Relaxed structures: Fd-3m LuRh2(110) on Fm-3m SrO(100)

2 cells of LuRh2(110) on 6 of SrO(100), with [001] along [011]; the film is strained by +4.5% and −1.5% in the plane and −0.7% along its normal. The learned potential PET-MAD placed the film on the substrate, for up to three pairs of terminations. DFT then relaxed up to 6 Å on each side of the interface, with the rest of the substrate held and the rest of the film rigid, and the same atoms of each slab alone.

The interface (20 Lu, 42 O, 40 Rh and 42 Sr atoms), relaxed in r2SCAN+rVV10:
144
Lattice="7.2816 0 0 0 10.9224 0 0 0 43.2" pbc="T T F"
Sr 0 0 7.196
Sr 3.64 0 7.196
Sr 0 3.641 7.196
Sr 3.64 3.641 7.196
Sr 0 7.282 7.196
Sr 3.64 7.282 7.196
O 1.819 1.816 7.267
O 5.46 1.816 7.267
O 1.819 5.457 7.267
O 5.46 5.457 7.267
O 1.819 9.098 7.267
O 5.46 9.098 7.267
O 3.639 0.001 9.747
O 7.28 0.001 9.747
Sr 1.821 1.822 9.746
Sr 5.462 1.822 9.746
O 3.639 3.642 9.747
O 7.28 3.642 9.747
Sr 1.821 5.463 9.746
Sr 5.462 5.463 9.746
O 3.639 7.283 9.747
O 7.28 7.283 9.747
Sr 1.821 9.104 9.746
Sr 5.462 9.104 9.746
Sr 0 0 12.328
Sr 3.641 0 12.328
O 1.82 1.82 12.328
O 5.461 1.82 12.328
Sr 0 3.641 12.328
Sr 3.641 3.641 12.328
O 1.82 5.461 12.328
O 5.461 5.461 12.328
Sr 0 7.282 12.328
Sr 3.641 7.282 12.328
O 1.82 9.102 12.328
O 5.461 9.102 12.328
O 0 0 14.902
O 3.641 0 14.902
Sr 1.82 1.82 14.902
Sr 5.461 1.82 14.902
O 0 3.641 14.902
O 3.641 3.641 14.902
Sr 1.82 5.461 14.902
Sr 5.461 5.461 14.902
O 0 7.282 14.902
O 3.641 7.282 14.902
Sr 1.82 9.102 14.902
Sr 5.461 9.102 14.902
Sr 0 0 17.476
Sr 3.641 0 17.476
O 1.82 1.82 17.476
O 5.461 1.82 17.476
Sr 0 3.641 17.476
Sr 3.641 3.641 17.476
O 1.82 5.461 17.476
O 5.461 5.461 17.476
Sr 0 7.282 17.476
Sr 3.641 7.282 17.476
O 1.82 9.102 17.476
O 5.461 9.102 17.476
O 3.66 3.66 20.031
Sr 1.789 5.441 20.018
Sr 5.482 5.441 20.041
O 3.643 7.282 19.98
Sr 1.804 9.124 20.042
Sr 5.496 9.124 20.017
O 3.626 10.905 20.031
Sr 1.791 1.808 20.063
Sr 5.495 1.835 20.063
O 7.264 3.664 20.062
O 0.002 7.282 20.076
O 0.021 10.901 20.062
Sr 3.645 7.283 22.404
O 1.833 1.734 22.525
O 5.456 1.911 22.525
O 1.855 5.488 22.463
O 5.435 9.078 22.462
Sr 3.731 0.029 22.558
Sr 3.559 3.616 22.559
Sr 0.004 7.283 22.706
Sr 7.225 0.026 22.861
Sr 0.064 3.619 22.862
O 5.372 5.549 22.928
O 1.919 9.018 22.925
Rh 2.007 5.694 24.624
Rh 5.287 8.876 24.624
Rh 2.082 1.169 24.696
Rh 5.209 2.475 24.696
Lu 4.96 5.761 25.032
Lu 2.332 8.81 25.029
Rh 0.007 7.287 25.876
Lu 4.501 0.347 26.023
Lu 2.793 3.3 26.023
Rh 0.007 4.528 25.967
Rh 0.008 10.047 25.964
Rh 0.006 1.826 26.101
Rh 1.878 0.418 27.207
Rh 5.417 3.234 27.206
Rh 1.836 5.971 27.192
Rh 5.462 8.605 27.193
Lu 6.299 5.959 28.269
Lu 0.998 8.618 28.268
Lu 6.466 0.417 28.478
Rh 3.647 1.827 28.534
Lu 0.83 3.237 28.478
Rh 3.613 4.576 28.529
Rh 3.648 7.289 28.488
Rh 3.684 10.001 28.53
Rh 1.842 0.45 29.79
Rh 5.454 3.204 29.79
Rh 1.808 5.939 29.799
Rh 5.488 8.636 29.8
Lu 4.536 0.465 31.025
Rh 0.008 1.827 31.023
Lu 2.759 3.193 31.026
Rh 0.008 4.557 31.024
Lu 4.536 5.926 31.025
Rh 0.008 7.288 31.023
Lu 2.759 8.654 31.026
Rh 0.008 10.018 31.024
Rh 1.799 0.461 32.377
Rh 5.499 3.189 32.377
Rh 1.799 5.922 32.377
Rh 5.499 8.65 32.377
Lu 6.45 0.456 33.53
Lu 0.847 3.19 33.53
Lu 6.45 5.918 33.53
Lu 0.847 8.652 33.53
Rh 3.65 1.824 33.577
Rh 3.65 4.556 33.575
Rh 3.65 7.285 33.577
Rh 3.65 10.017 33.575
Rh 1.933 0.458 35.02
Rh 5.365 3.188 35.023
Rh 1.933 5.919 35.02
Rh 5.365 8.649 35.023
Lu 4.666 0.462 36.004
Rh 0.012 1.824 35.956
Lu 2.63 3.187 36.005
Rh 0.008 4.554 35.955
Lu 4.666 5.923 36.004
Rh 0.012 7.285 35.956
Lu 2.63 8.648 36.005
Rh 0.008 10.015 35.955

The strained slab of Fd-3m LuRh2(110) alone (20 Lu and 40 Rh atoms), relaxed in r2SCAN+rVV10:
60
Lattice="7.2816 0 0 0 10.9224 0 0 0 25.6" pbc="T T F"
Rh 2.084 0.473 7.158
Rh 5.236 3.205 7.159
Rh 2.084 5.934 7.158
Rh 5.236 8.667 7.159
Lu 4.625 0.472 8.148
Lu 2.694 3.203 8.147
Lu 4.625 5.933 8.148
Lu 2.694 8.664 8.147
Rh 0.019 1.838 8.372
Rh 0.019 4.569 8.373
Rh 0.019 7.3 8.372
Rh 0.019 10.03 8.373
Rh 1.855 0.474 9.662
Rh 5.465 3.204 9.663
Rh 1.855 5.935 9.662
Rh 5.465 8.665 9.663
Lu 6.425 0.475 10.811
Lu 0.895 3.205 10.811
Lu 6.425 5.936 10.811
Lu 0.895 8.666 10.811
Rh 3.659 1.841 10.925
Rh 3.661 4.571 10.924
Rh 3.659 7.302 10.925
Rh 3.661 10.032 10.924
Rh 1.839 0.474 12.23
Rh 5.481 3.206 12.231
Rh 1.839 5.935 12.23
Rh 5.481 8.667 12.231
Lu 4.548 0.478 13.462
Rh 0.02 1.841 13.46
Lu 2.771 3.207 13.463
Rh 0.02 4.57 13.461
Lu 4.548 5.939 13.462
Rh 0.02 7.302 13.46
Lu 2.771 8.668 13.463
Rh 0.02 10.031 13.461
Rh 1.811 0.474 14.814
Rh 5.511 3.203 14.815
Rh 1.811 5.936 14.814
Rh 5.511 8.664 14.815
Lu 6.462 0.47 15.967
Rh 3.662 1.838 16.014
Lu 0.859 3.204 15.967
Rh 3.662 4.569 16.012
Lu 6.462 5.931 15.967
Rh 3.662 7.299 16.014
Lu 0.859 8.665 15.967
Rh 3.662 10.031 16.012
Rh 1.945 0.471 17.457
Rh 5.377 3.201 17.461
Rh 1.945 5.932 17.457
Rh 5.377 8.663 17.461
Lu 4.678 0.475 18.442
Rh 0.024 1.837 18.393
Lu 2.642 3.2 18.443
Rh 0.02 4.568 18.393
Lu 4.678 5.936 18.442
Rh 0.024 7.298 18.393
Lu 2.642 8.662 18.443
Rh 0.02 10.029 18.393

The interface (20 Lu, 42 O, 40 Rh and 42 Sr atoms), relaxed in r2SCAN+rVV10:
144
Lattice="7.2816 0 0 0 10.9224 0 0 0 43.2" pbc="T T F"
Sr 0 0 6.568
Sr 3.64 0 6.568
O 1.819 1.816 6.639
O 5.46 1.816 6.639
Sr 0 3.641 6.568
Sr 3.64 3.641 6.568
O 1.819 5.457 6.639
O 5.46 5.457 6.639
Sr 0 7.282 6.568
Sr 3.64 7.282 6.568
O 1.819 9.098 6.639
O 5.46 9.098 6.639
O 3.639 0.001 9.12
O 7.28 0.001 9.12
Sr 1.821 1.822 9.118
Sr 5.462 1.822 9.118
O 3.639 3.642 9.12
O 7.28 3.642 9.12
Sr 1.821 5.463 9.118
Sr 5.462 5.463 9.118
O 3.639 7.283 9.12
O 7.28 7.283 9.12
Sr 1.821 9.104 9.118
Sr 5.462 9.104 9.118
Sr 0 0 11.7
Sr 3.641 0 11.7
O 1.82 1.82 11.7
O 5.461 1.82 11.7
Sr 0 3.641 11.7
Sr 3.641 3.641 11.7
O 1.82 5.461 11.7
O 5.461 5.461 11.7
Sr 0 7.282 11.7
Sr 3.641 7.282 11.7
O 1.82 9.102 11.7
O 5.461 9.102 11.7
O 0 0 14.274
O 3.641 0 14.274
Sr 1.82 1.82 14.274
Sr 5.461 1.82 14.274
O 0 3.641 14.274
O 3.641 3.641 14.274
Sr 1.82 5.461 14.274
Sr 5.461 5.461 14.274
O 0 7.282 14.274
O 3.641 7.282 14.274
Sr 1.82 9.102 14.274
Sr 5.461 9.102 14.274
Sr 0 0 16.849
Sr 3.641 0 16.849
O 1.82 1.82 16.849
O 5.461 1.82 16.849
Sr 0 3.641 16.849
Sr 3.641 3.641 16.849
O 1.82 5.461 16.849
O 5.461 5.461 16.849
Sr 0 7.282 16.849
Sr 3.641 7.282 16.849
O 1.82 9.102 16.849
O 5.461 9.102 16.849
O 0.008 0.001 19.44
O 3.639 0.001 19.444
Sr 5.482 1.793 19.411
O 0.038 3.661 19.443
O 3.608 3.661 19.411
Sr 1.809 5.462 19.381
Sr 5.49 5.462 19.356
O 0.038 7.263 19.443
O 3.608 7.263 19.412
Sr 5.482 9.131 19.411
Sr 1.807 1.8 19.454
Sr 1.807 9.124 19.454
O 5.461 5.462 21.739
O 5.459 1.836 21.843
O 5.458 9.089 21.844
O 1.863 1.865 21.944
Sr 3.736 3.641 21.882
Sr 3.736 7.284 21.882
O 1.863 9.06 21.943
Sr 3.707 0.002 22.067
Sr 7.159 3.642 22.071
Sr 7.159 7.283 22.07
Sr 7.209 0.001 22.213
O 1.928 5.463 22.46
Rh 1.868 2.244 24.02
Rh 1.866 8.686 24.02
Lu 1.982 5.464 24.53
Rh 6.97 4.071 25.293
Rh 6.973 6.866 25.293
Lu 2.326 0.006 25.405
Rh 6.988 1.378 25.426
Lu 4.208 2.679 25.366
Lu 4.208 8.254 25.366
Rh 6.988 9.559 25.426
Rh 5.086 0.007 26.446
Rh 5.144 5.47 26.435
Rh 1.538 2.836 26.553
Rh 1.539 8.104 26.555
Lu 0.697 5.47 27.651
Lu 6.133 2.781 27.819
Rh 3.392 4.112 27.839
Rh 3.392 6.828 27.84
Lu 6.134 8.159 27.819
Lu 0.512 0.009 27.864
Rh 3.337 1.388 27.863
Rh 3.337 9.552 27.863
Rh 5.172 0.009 29.094
Rh 1.514 2.747 29.078
Rh 5.252 5.47 29.059
Rh 1.514 8.192 29.079
Lu 2.479 0.01 30.379
Rh 7.009 1.373 30.377
Lu 4.256 2.742 30.378
Rh 7.009 4.105 30.376
Lu 2.479 5.471 30.379
Rh 7.009 6.834 30.377
Lu 4.256 8.203 30.378
Rh 7.009 9.566 30.376
Rh 1.565 2.739 31.627
Rh 1.565 8.2 31.627
Rh 5.212 0.007 31.741
Rh 5.212 5.468 31.741
Lu 6.114 2.734 32.946
Lu 6.114 8.195 32.946
Lu 0.582 0.007 32.959
Rh 3.346 1.354 32.96
Rh 3.347 4.12 32.962
Lu 0.582 5.468 32.959
Rh 3.346 6.815 32.96
Rh 3.347 9.581 32.962
Rh 1.509 2.736 34.155
Rh 1.509 8.197 34.155
Rh 5.086 0.005 34.415
Rh 5.086 5.466 34.415
Rh 7.013 1.374 35.4
Rh 7.013 4.097 35.401
Rh 7.013 6.835 35.4
Rh 7.013 9.558 35.401
Lu 4.273 2.735 35.478
Lu 4.273 8.196 35.478
Lu 2.277 0 35.612
Lu 2.277 5.462 35.612
Rh 1.82 2.735 36.633
Rh 1.82 8.197 36.633

The strained slab of Fd-3m LuRh2(110) alone (20 Lu and 40 Rh atoms), relaxed in r2SCAN+rVV10:
60
Lattice="7.2816 0 0 0 10.9224 0 0 0 25.6" pbc="T T F"
Rh 1.862 2.751 6.542
Rh 1.862 8.212 6.542
Lu 2.311 0.017 7.576
Lu 2.311 5.478 7.576
Lu 4.262 2.748 7.722
Lu 4.262 8.21 7.722
Rh 7.035 1.392 7.81
Rh 7.035 4.106 7.811
Rh 7.035 6.853 7.81
Rh 7.035 9.567 7.811
Rh 5.102 0.018 8.822
Rh 5.102 5.479 8.822
Rh 1.555 2.748 9.037
Rh 1.555 8.21 9.037
Lu 0.587 0.018 10.217
Lu 6.133 2.749 10.219
Lu 0.587 5.479 10.217
Lu 6.133 8.21 10.219
Rh 3.37 1.378 10.256
Rh 3.369 4.121 10.256
Rh 3.37 6.839 10.256
Rh 3.369 9.582 10.256
Rh 5.215 0.019 11.496
Rh 1.529 2.749 11.529
Rh 5.215 5.48 11.496
Rh 1.529 8.21 11.529
Lu 2.489 0.019 12.812
Rh 7.019 1.383 12.81
Lu 4.266 2.752 12.812
Rh 7.019 4.115 12.809
Lu 2.489 5.481 12.812
Rh 7.019 6.844 12.81
Lu 4.266 8.213 12.812
Rh 7.019 9.576 12.809
Rh 1.575 2.748 14.06
Rh 1.575 8.21 14.06
Rh 5.222 0.017 14.174
Rh 5.222 5.478 14.174
Lu 0.592 0.016 15.392
Rh 3.357 1.364 15.394
Lu 6.124 2.744 15.38
Rh 3.357 4.129 15.396
Lu 0.592 5.478 15.392
Rh 3.357 6.825 15.394
Lu 6.124 8.205 15.38
Rh 3.357 9.591 15.396
Rh 1.519 2.746 16.588
Rh 1.519 8.207 16.588
Rh 5.096 0.015 16.848
Rh 5.096 5.476 16.848
Rh 7.023 1.384 17.834
Rh 7.023 4.107 17.835
Rh 7.023 6.845 17.834
Rh 7.023 9.568 17.835
Lu 4.283 2.744 17.912
Lu 4.283 8.206 17.912
Lu 2.287 0.01 18.046
Lu 2.287 5.471 18.046
Rh 1.831 2.745 19.066
Rh 1.831 8.206 19.066

The interface (20 Lu, 42 O, 40 Rh and 42 Sr atoms), relaxed in r2SCAN+rVV10:
144
Lattice="7.2816 0 0 0 10.9224 0 0 0 43.2" pbc="T T F"
Sr 0 0 6.837
Sr 3.64 0 6.837
Sr 0 3.641 6.837
Sr 3.64 3.641 6.837
Sr 0 7.282 6.837
Sr 3.64 7.282 6.837
O 1.819 1.816 6.907
O 5.46 1.816 6.907
O 1.819 5.457 6.907
O 5.46 5.457 6.907
O 1.819 9.098 6.907
O 5.46 9.098 6.907
O 3.639 0.001 9.388
O 7.28 0.001 9.388
Sr 1.821 1.822 9.386
Sr 5.462 1.822 9.386
O 3.639 3.642 9.388
O 7.28 3.642 9.388
Sr 1.821 5.463 9.386
Sr 5.462 5.463 9.386
O 3.639 7.283 9.388
O 7.28 7.283 9.388
Sr 1.821 9.104 9.386
Sr 5.462 9.104 9.386
Sr 0 0 11.968
Sr 3.641 0 11.968
O 1.82 1.82 11.968
O 5.461 1.82 11.968
Sr 0 3.641 11.968
Sr 3.641 3.641 11.968
O 1.82 5.461 11.968
O 5.461 5.461 11.968
Sr 0 7.282 11.968
Sr 3.641 7.282 11.968
O 1.82 9.102 11.968
O 5.461 9.102 11.968
O 0 0 14.542
O 3.641 0 14.542
Sr 1.82 1.82 14.542
Sr 5.461 1.82 14.542
O 0 3.641 14.542
O 3.641 3.641 14.542
Sr 1.82 5.461 14.542
Sr 5.461 5.461 14.542
O 0 7.282 14.542
O 3.641 7.282 14.542
Sr 1.82 9.102 14.542
Sr 5.461 9.102 14.542
Sr 0 0 17.117
Sr 3.641 0 17.117
O 1.82 1.82 17.117
O 5.461 1.82 17.117
Sr 0 3.641 17.117
Sr 3.641 3.641 17.117
O 1.82 5.461 17.117
O 5.461 5.461 17.117
Sr 0 7.282 17.117
Sr 3.641 7.282 17.117
O 1.82 9.102 17.117
O 5.461 9.102 17.117
Sr 1.775 1.82 19.637
Sr 1.862 5.458 19.637
Sr 5.46 9.101 19.612
Sr 5.496 1.819 19.731
O 3.692 3.614 19.722
O 7.228 3.665 19.72
Sr 5.426 5.459 19.727
O 3.71 7.305 19.665
Sr 1.822 9.101 19.657
O 7.212 10.893 19.667
O 3.701 0.002 19.753
O 7.221 7.278 19.752
O 1.799 1.793 21.965
O 1.837 5.481 21.966
O 1.821 9.098 21.999
Sr 3.422 0.084 22.265
Sr 0.218 7.2 22.258
Sr 3.478 3.57 22.37
Sr 0.156 3.708 22.387
Sr 3.506 7.343 22.602
Sr 0.134 10.847 22.596
O 5.663 1.825 22.834
O 5.252 5.436 22.843
O 5.462 9.079 23.38
Lu 6.149 2.095 24.948
Lu 4.756 5.139 24.95
Rh 1.86 0.91 25.082
Rh 1.824 3.615 25.099
Rh 1.756 6.319 25.081
Lu 6.404 7.958 25.11
Rh 1.818 9.077 25.102
Lu 4.513 10.184 25.111
Rh 3.724 2.289 26.088
Rh 7.186 4.913 26.086
Rh 3.711 7.614 26.091
Rh 7.199 10.525 26.094
Lu 0.903 2.261 27.448
Lu 2.725 4.944 27.449
Rh 5.396 0.861 27.53
Rh 5.453 3.605 27.543
Rh 5.515 6.349 27.526
Lu 1.011 7.665 27.524
Rh 5.456 9.066 27.505
Lu 2.617 10.46 27.524
Rh 3.567 2.253 28.701
Rh 0.06 4.953 28.701
Rh 3.63 7.687 28.722
Rh 7.281 10.444 28.723
Rh 1.814 0.872 30.037
Lu 6.343 2.241 30.038
Rh 1.815 3.604 30.036
Lu 4.566 4.97 30.039
Rh 1.814 6.333 30.037
Lu 6.343 7.702 30.038
Rh 1.815 9.065 30.036
Lu 4.566 10.431 30.039
Rh 3.634 2.24 31.333
Rh 7.275 4.97 31.332
Rh 3.634 7.701 31.333
Rh 7.275 10.431 31.332
Rh 5.456 0.874 32.626
Rh 5.454 3.605 32.629
Rh 5.456 6.335 32.626
Rh 5.454 9.066 32.629
Lu 0.92 2.235 32.693
Lu 2.706 4.969 32.691
Lu 0.92 7.697 32.693
Lu 2.706 10.43 32.691
Rh 3.64 2.236 33.904
Rh 7.27 4.967 33.906
Rh 3.64 7.697 33.904
Rh 7.27 10.429 33.906
Rh 1.815 0.87 35.19
Rh 1.811 3.601 35.189
Rh 1.815 6.331 35.19
Rh 1.811 9.062 35.189
Lu 6.436 2.234 35.381
Lu 4.47 4.961 35.384
Lu 6.436 7.695 35.381
Lu 4.47 10.422 35.384
Rh 3.888 2.235 36.383
Rh 7.021 4.971 36.385
Rh 3.888 7.696 36.383
Rh 7.021 10.432 36.385

The strained slab of Fd-3m LuRh2(110) alone (20 Lu and 40 Rh atoms), relaxed in r2SCAN+rVV10:
60
Lattice="7.2816 0 0 0 10.9224 0 0 0 25.6" pbc="T T F"
Rh 1.812 0.87 7.201
Lu 6.445 2.235 7.163
Rh 1.812 3.601 7.2
Lu 4.461 4.966 7.163
Rh 1.812 6.331 7.201
Lu 6.445 7.696 7.163
Rh 1.812 9.062 7.2
Lu 4.461 10.427 7.163
Rh 3.758 2.235 8.137
Rh 7.148 4.965 8.137
Rh 3.758 7.696 8.137
Rh 7.148 10.427 8.137
Rh 5.454 0.871 9.584
Lu 0.999 2.234 9.592
Rh 5.452 3.602 9.584
Lu 2.625 4.965 9.592
Rh 5.454 6.332 9.584
Lu 0.999 7.695 9.592
Rh 5.452 9.063 9.584
Lu 2.625 10.426 9.592
Rh 3.599 2.234 10.778
Rh 0.025 4.966 10.779
Rh 3.599 7.696 10.778
Rh 0.025 10.427 10.779
Rh 1.812 0.869 12.117
Lu 6.341 2.238 12.118
Rh 1.812 3.6 12.116
Lu 4.564 4.966 12.119
Rh 1.812 6.33 12.117
Lu 6.341 7.699 12.118
Rh 1.812 9.062 12.116
Lu 4.564 10.428 12.119
Rh 3.632 2.236 13.413
Rh 7.273 4.967 13.412
Rh 3.632 7.698 13.413
Rh 7.273 10.428 13.412
Rh 5.453 0.871 14.706
Rh 5.452 3.602 14.709
Rh 5.453 6.332 14.706
Rh 5.452 9.063 14.709
Lu 0.918 2.232 14.773
Lu 2.703 4.966 14.771
Lu 0.918 7.693 14.773
Lu 2.703 10.427 14.771
Rh 3.638 2.232 15.984
Rh 7.268 4.964 15.986
Rh 3.638 7.694 15.984
Rh 7.268 10.425 15.986
Rh 1.812 0.866 17.27
Rh 1.809 3.598 17.269
Rh 1.812 6.327 17.27
Rh 1.809 9.059 17.269
Lu 6.434 2.231 17.461
Lu 4.468 4.957 17.463
Lu 6.434 7.692 17.461
Lu 4.468 10.419 17.463
Rh 3.886 2.232 18.463
Rh 7.019 4.967 18.465
Rh 3.886 7.693 18.463
Rh 7.019 10.428 18.465
